Relaxed structures: Fm-3m NbN(100) on P4/mmm NbIr(110)

8 cells of NbN(100) on 5 of NbIr(110), with [010] along [1-1-2]; the film is strained by +2.4% and −2.1% in the plane and +0.2% along its normal. The learned potential PET-MAD placed the film on the substrate, for up to three pairs of terminations. DFT then relaxed up to 6 Å on each side of the interface, with the rest of the substrate held and the rest of the film rigid, and the same atoms of each slab alone.

The interface (30 Ir, 48 N and 78 Nb atoms), relaxed in r2SCAN+rVV10:
156
Lattice="-7.714 4.0346 0 -3.857 -8.0692 0 0 0 38.4" pbc="T T F"
Nb -7.711 -6.048 7.37
Nb -3.854 -6.048 7.37
Nb -7.711 -2.013 7.37
Nb -3.854 -2.013 7.37
Nb -7.711 2.021 7.37
Ir -9.642 -4.032 7.472
Ir -5.785 -4.032 7.472
Ir -1.928 -4.032 7.472
Ir -5.785 0.002 7.472
Ir -1.928 0.002 7.472
Nb -3.855 -8.065 9.418
Ir -5.788 -6.05 9.399
Nb -7.712 -4.031 9.418
Nb -3.855 -4.031 9.418
Ir -9.645 -2.016 9.399
Ir -5.788 -2.016 9.399
Ir -1.931 -2.016 9.399
Nb -7.712 0.004 9.418
Nb -3.855 0.004 9.418
Ir -5.788 2.019 9.399
Nb -7.717 -6.048 11.437
Nb -3.86 -6.048 11.437
Ir -9.645 -4.033 11.446
Ir -5.788 -4.033 11.446
Ir -1.931 -4.033 11.446
Nb -7.717 -2.014 11.437
Nb -3.86 -2.014 11.437
Ir -5.788 0.002 11.446
Ir -1.931 0.002 11.446
Nb -7.717 2.021 11.437
Nb -3.845 -4.11 13.395
Nb -3.873 0.08 13.402
Ir -5.789 -6.051 13.475
Nb -7.707 -4.033 13.473
Ir -9.631 -2.023 13.461
Ir -5.773 -2.025 13.455
Ir -1.938 -2.006 13.46
Nb -7.715 -0.007 13.503
Nb -0.016 0.004 13.478
Ir -5.808 2.024 13.459
Nb -3.856 -2.023 15.311
Nb -3.919 -6.199 15.477
Nb -7.664 -5.918 15.466
Ir -9.654 -4.03 15.451
Nb -7.612 -2.021 15.484
Ir -9.652 -0.053 15.479
Ir -5.791 0.063 15.482
Nb -7.803 2.035 15.503
Ir -5.645 -4.126 15.58
Ir -2.08 0.084 15.589
Ir -9.613 -2.174 17.364
Ir -5.45 -2.033 17.387
Ir -2.236 -2.013 17.4
Ir -5.767 2.194 17.369
Nb -3.57 -4.3 17.595
Nb -7.475 -3.755 17.617
Nb -0.231 -0.294 17.633
Nb -7.731 0.003 17.62
Nb -4.151 0.226 17.608
Ir -5.795 -6.047 17.86
N -6.989 -3.131 19.716
N -7.683 0.036 19.739
Nb -3.708 -6.805 19.761
N -2.981 -4.796 19.804
N -0.72 -0.881 19.836
Nb -2.643 -0.085 19.819
N -4.709 0.745 19.794
Nb -6.627 2.067 19.819
Nb -7.878 -5.263 19.851
Nb -5.029 -3.864 19.858
Nb -1.977 -3.016 19.866
Nb -8.718 -1.972 19.854
Nb -5.756 -1.114 19.9
N -5.777 -6.031 19.955
N -9.636 -3.984 20.144
N -3.812 -1.984 20.169
N -3.82 -6.905 22.008
Nb -6.701 -2.947 21.952
N -2.86 -0.076 22.041
Nb -7.795 -0.036 21.964
Nb -4.705 1.064 21.985
N -6.724 1.926 22.033
N -7.682 -4.921 22.059
Nb -2.773 -4.895 22.065
N -4.804 -4.102 22.069
N -1.878 -2.832 22.063
N -8.68 -2.089 22.089
N -5.769 -0.881 22.094
Nb -0.817 -0.874 22.114
Nb -5.843 -6.11 22.203
Nb -9.712 -4.097 22.205
Nb -3.936 -2.079 22.231
Nb -3.976 -7.108 24.235
N -2.901 -5.158 24.241
N -6.758 -3.145 24.191
Nb -2.035 -3.089 24.231
N -7.677 0.2 24.2
Nb -2.732 0.169 24.239
N -4.8 0.878 24.21
N -5.758 -5.812 24.305
Nb -7.849 -5.112 24.271
Nb -4.673 -3.853 24.273
N -9.623 -3.821 24.345
Nb -8.518 -1.846 24.298
N -3.793 -1.78 24.35
Nb -5.901 -1.09 24.278
N -0.947 -1.132 24.277
Nb -6.58 2.129 24.253
N -3.832 -7.009 26.43
Nb -5.76 -6 26.43
N -7.689 -4.992 26.43
Nb -2.867 -4.992 26.43
Nb -9.617 -3.983 26.43
N -4.796 -3.983 26.43
Nb -6.724 -2.974 26.43
N -1.903 -2.974 26.43
N -8.653 -1.966 26.43
Nb -3.832 -1.966 26.43
N -5.76 -0.957 26.43
Nb -0.939 -0.957 26.43
Nb -7.689 0.052 26.43
N -2.867 0.052 26.43
Nb -4.796 1.06 26.43
N -6.724 2.069 26.43
N -5.761 -5.997 28.594
N -2.868 -4.988 28.594
N -9.617 -3.979 28.594
N -6.725 -2.971 28.594
N -3.832 -1.962 28.594
N -0.939 -0.954 28.594
N -7.689 0.055 28.594
N -4.796 1.064 28.594
Nb -3.832 -7.006 28.782
Nb -7.689 -4.989 28.782
Nb -4.796 -3.98 28.782
Nb -1.903 -2.972 28.782
Nb -8.653 -1.963 28.782
Nb -5.76 -0.954 28.782
Nb -2.867 0.054 28.782
Nb -6.724 2.071 28.782
Nb -5.75 -6.002 30.703
Nb -2.857 -4.993 30.703
Nb -9.607 -3.984 30.703
Nb -6.714 -2.976 30.703
Nb -3.822 -1.967 30.703
Nb -0.929 -0.958 30.703
Nb -7.679 0.05 30.703
Nb -4.786 1.059 30.703
N -3.82 -7.01 30.976
N -7.677 -4.992 30.976
N -4.784 -3.984 30.976
N -1.891 -2.975 30.976
N -8.641 -1.966 30.976
N -5.748 -0.958 30.976
N -2.856 0.051 30.976
N -6.713 2.068 30.976

The strained slab of Fm-3m NbN(100) alone (48 N and 48 Nb atoms), relaxed in r2SCAN+rVV10:
96
Lattice="-7.714 4.0346 0 -3.857 -8.0692 0 0 0 25.6" pbc="T T F"
N -5.727 -6.018 7.139
N -2.855 -5.023 7.138
N -9.584 -4 7.139
N -6.712 -3.006 7.141
N -3.798 -1.983 7.138
N -0.926 -0.989 7.14
N -7.656 0.034 7.14
N -4.784 1.029 7.139
Nb -3.821 -7.076 7.46
Nb -7.677 -5.061 7.46
Nb -4.761 -3.965 7.46
Nb -1.893 -3.044 7.46
Nb -8.619 -1.949 7.46
Nb -5.749 -1.025 7.46
Nb -2.833 0.068 7.46
Nb -6.69 2.087 7.46
N -3.791 -6.877 9.503
Nb -5.85 -6.115 9.46
N -7.648 -4.859 9.503
Nb -2.723 -4.929 9.457
N -4.782 -4.168 9.504
Nb -9.707 -4.099 9.46
Nb -6.58 -2.911 9.459
N -1.862 -2.842 9.503
N -8.639 -2.151 9.504
Nb -3.921 -2.081 9.459
Nb -0.794 -0.895 9.458
N -5.719 -0.824 9.503
Nb -7.778 -0.064 9.461
N -2.853 -0.133 9.504
Nb -4.652 1.123 9.458
N -6.71 1.883 9.504
Nb -3.912 -7.13 11.689
N -5.715 -5.892 11.655
N -2.844 -5.163 11.655
Nb -7.769 -5.113 11.69
N -9.572 -3.875 11.655
Nb -4.646 -3.926 11.691
N -6.701 -3.146 11.656
Nb -1.984 -3.096 11.69
Nb -8.503 -1.908 11.69
N -3.787 -1.858 11.655
Nb -5.841 -1.079 11.689
N -0.916 -1.129 11.656
Nb -2.718 0.109 11.69
N -7.644 0.16 11.656
N -4.773 0.889 11.656
Nb -6.574 2.126 11.69
N -3.791 -7.048 13.85
Nb -5.72 -6.04 13.85
N -7.648 -5.031 13.85
Nb -2.827 -5.031 13.85
Nb -9.577 -4.022 13.85
N -4.756 -4.022 13.85
Nb -6.684 -3.014 13.85
N -1.863 -3.014 13.85
N -8.613 -2.005 13.85
Nb -3.791 -2.005 13.85
N -5.72 -0.996 13.85
Nb -0.899 -0.996 13.85
Nb -7.648 0.012 13.85
N -2.827 0.012 13.85
Nb -4.756 1.021 13.85
N -6.684 2.03 13.85
N -5.72 -6.036 16.014
N -2.828 -5.027 16.014
N -9.577 -4.019 16.014
N -6.685 -3.01 16.014
N -3.792 -2.002 16.014
N -0.899 -0.993 16.014
N -7.649 0.016 16.014
N -4.756 1.024 16.014
Nb -3.791 -7.046 16.201
Nb -7.648 -5.028 16.201
Nb -4.756 -4.02 16.201
Nb -1.863 -3.011 16.201
Nb -8.613 -2.002 16.201
Nb -5.72 -0.994 16.201
Nb -2.827 0.015 16.201
Nb -6.684 2.032 16.201
Nb -5.71 -6.041 18.123
Nb -2.817 -5.032 18.123
Nb -9.567 -4.024 18.123
Nb -6.674 -3.015 18.123
Nb -3.781 -2.006 18.123
Nb -0.889 -0.998 18.123
Nb -7.638 0.011 18.123
Nb -4.746 1.02 18.123
N -3.78 -7.049 18.396
N -7.637 -5.032 18.396
N -4.744 -4.023 18.396
N -1.851 -3.014 18.396
N -8.601 -2.006 18.396
N -5.708 -0.997 18.396
N -2.815 0.012 18.396
N -6.672 2.029 18.396
